Relaxed crystal structures

ZnAl3 (Pm-3m), relaxed in r2SCAN:
{"group": "Pm-3m", "cell": {"a": 3.973}, "sites": [["Zn", "1a", 0, 0, 0], ["Al", "3c", 0, 0.5, 0.5]]}

YAl3 (P63/mmc), relaxed in r2SCAN:
{"group": "P6_3/mmc", "cell": {"a": 6.287, "c": 4.589}, "sites": [["Y", "2c", "1/3", "2/3", 0.25], ["Al", "6h", 0.8553, 0.7106, 0.25]]}

IrAl3 (P63/mmc), relaxed in r2SCAN:
{"group": "P6_3/mmc", "cell": {"a": 4.271, "c": 7.744}, "sites": [["Ir", "2c", "1/3", "2/3", 0.25], ["Al", "2b", 0, 0, 0.25], ["Al", "4f", "1/3", "2/3", 0.5798]]}

OsAl3 (P63/mmc), relaxed in r2SCAN:
{"group": "P6_3/mmc", "cell": {"a": 4.231, "c": 7.946}, "sites": [["Os", "2c", "1/3", "2/3", 0.25], ["Al", "2b", 0, 0, 0.25], ["Al", "4f", "1/3", "2/3", 0.5791]]}

ZrAl3 (I4/mmm), relaxed in r2SCAN:
{"group": "I4/mmm", "cell": {"a": 4.001, "c": 17.23}, "sites": [["Zr", "4e", 0, 0, 0.1189], ["Al", "4c", 0, 0.5, 0], ["Al", "4d", 0, 0.5, 0.25], ["Al", "4e", 0, 0, 0.3746]]}
